Relaxed structures: Ge/In0.0625Al0.9375P on In0.25Ga0.75P(110)

Each layer is strained to the substrate's lattice, and an alloy is one quasirandom cell.

Bulk Ge, strained in its (110) plane (Ge), relaxed in r2SCAN+rVV10:
{"group": "Imma", "cell": {"a": 3.923, "b": 4.032, "c": 5.548}, "sites": [["Ge", "4e", 0, 0.25, 0.8769]]}

Bulk In0.0625Al0.9375P, strained in its (110) plane (In0.0625Al0.9375P), relaxed in r2SCAN+rVV10:
{"group": "Pmm2", "cell": {"a": 7.712, "b": 7.846, "c": 11.096}, "sites": [["Al", "1a", 0, 0, 0.4995], ["Al", "1b", 0, 0.5, 0.4992], ["Al", "1b", 0, 0.5, 0.9992], ["Al", "1c", 0.5, 0, 0], ["Al", "1c", 0.5, 0, 0.4998], ["Al", "1d", 0.5, 0.5, 0.4992], ["Al", "1d", 0.5, 0.5, 0.9995], ["Al", "4i", 0.2517, 0.2519, 0.2516], ["Al", "4i", 0.2523, 0.2518, 0.7473], ["In", "1a", 0, 0, 0.9987], ["P", "2e", 0.2501, 0, 0.6255], ["P", "2e", 0.2622, 0, 0.1334], ["P", "2f", 0.2499, 0.5, 0.1256], ["P", "2f", 0.2515, 0.5, 0.6235], ["P", "2g", 0, 0.2501, 0.3757], ["P", "2g", 0, 0.2626, 0.8677], ["P", "2h", 0.5, 0.2498, 0.8757], ["P", "2h", 0.5, 0.2513, 0.3776]]}

A superlattice of the two layers (30 Al, 64 Ge, 2 In and 32 P atoms), relaxed in r2SCAN:
128
Lattice="7.8461 0 0 0 11.096 0 0 0 31.5515" pbc="T T T"
Ge 1.963 4.184 0.945
Ge 5.883 4.184 0.945
Ge 1.96 9.734 0.949
Ge 5.886 9.734 0.949
Ge 0 0.062 1.029
Ge 3.923 0.062 1.005
Ge 0 5.61 1.002
Ge 3.923 5.613 1.01
Ge 0 1.505 2.999
Ge 3.923 1.502 2.989
Ge 1.962 2.92 3.019
Ge 5.884 2.92 3.019
Ge 0 7.048 2.987
Ge 3.923 7.048 2.993
Ge 1.962 8.463 3.019
Ge 5.884 8.463 3.019
Ge 0 0.129 5.011
Ge 3.923 0.129 5.01
Ge 1.962 4.268 5.042
Ge 5.884 4.268 5.042
Ge 0 5.678 5.01
Ge 3.923 5.677 5.01
Ge 1.961 9.813 5.041
Ge 5.885 9.813 5.041
Ge 0 1.498 7.024
Ge 3.923 1.494 7.033
Ge 0 7.041 7.034
Ge 3.923 7.04 7.029
Ge 1.962 2.906 7.058
Ge 5.884 2.906 7.058
Ge 1.962 8.45 7.059
Ge 5.884 8.45 7.059
Ge 0 0.129 9.032
Ge 3.923 5.68 9.049
Ge 3.923 0.129 9.052
Ge 1.962 4.268 9.08
Ge 5.884 4.268 9.08
Ge 0 5.679 9.056
Ge 1.96 9.817 9.076
Ge 5.886 9.817 9.076
Ge 0 1.483 11.043
Ge 3.923 1.488 11.073
Ge 1.959 2.896 11.098
Ge 5.887 2.896 11.098
Ge 0 7.042 11.076
Ge 3.923 7.057 11.056
Ge 1.958 8.459 11.102
Ge 5.888 8.459 11.102
Ge 0 0.133 13.058
Ge 3.923 0.144 13.102
Ge 1.969 4.284 13.106
Ge 5.877 4.284 13.106
Ge 0 5.69 13.1
Ge 3.923 5.693 13.058
Ge 1.966 9.817 13.136
Ge 5.88 9.817 13.136
Ge 0 1.501 15.051
Ge 1.989 2.867 15.1
Ge 5.857 2.867 15.1
Ge 3.923 6.912 15.148
Ge 1.979 8.351 15.105
Ge 5.867 8.351 15.105
Ge 3.923 1.402 15.183
Ge 0 6.948 15.181
P 1.961 4.09 17.133
P 5.885 4.09 17.133
Al 0 5.453 17.141
Al 3.923 5.45 17.136
P 2.049 9.555 17.13
P 5.797 9.555 17.13
In 0 11.029 17.079
Al 3.923 10.991 17.141
Al 1.974 8.173 19.049
Al 5.873 8.173 19.049
P 3.923 1.288 19.067
Al 1.973 2.666 19.05
Al 5.873 2.667 19.05
P 0 6.835 19.07
P 3.923 6.815 19.076
P 0 1.369 19.151
P 1.972 4.084 20.954
P 5.874 4.084 20.954
Al 0 5.434 20.98
Al 3.923 5.43 20.979
P 1.96 9.611 20.951
P 5.886 9.611 20.951
Al 0 10.986 20.974
Al 3.923 10.98 20.978
P 0 1.367 22.812
P 3.923 1.289 22.896
Al 1.975 2.681 22.866
Al 5.871 2.681 22.866
P 0 6.837 22.895
P 3.923 6.813 22.888
Al 1.976 8.185 22.859
Al 5.87 8.185 22.859
P 1.961 4.063 24.799
P 5.885 4.063 24.799
Al 0 5.434 24.814
Al 3.923 5.429 24.82
P 2.061 9.524 24.799
P 5.785 9.524 24.799
In 0 10.978 24.844
Al 3.923 10.981 24.816
P 3.923 1.295 26.736
Al 1.978 2.689 26.737
Al 5.868 2.689 26.737
P 0 6.834 26.738
Al 1.978 8.176 26.731
Al 5.868 8.177 26.731
P 3.923 6.802 26.763
P 0 1.384 26.872
P 1.967 4.081 28.645
P 5.879 4.081 28.645
P 1.961 9.615 28.615
P 5.885 9.615 28.615
Al 3.923 10.972 28.647
Al 0 5.427 28.657
Al 3.923 5.426 28.688
Al 0 10.973 28.69
P 3.923 1.317 30.545
P 0 6.875 30.548
Al 1.959 8.239 30.546
Al 5.887 8.239 30.546
P 0 1.314 30.58
Al 1.961 2.676 30.551
Al 5.885 2.676 30.551
P 3.923 6.884 30.564
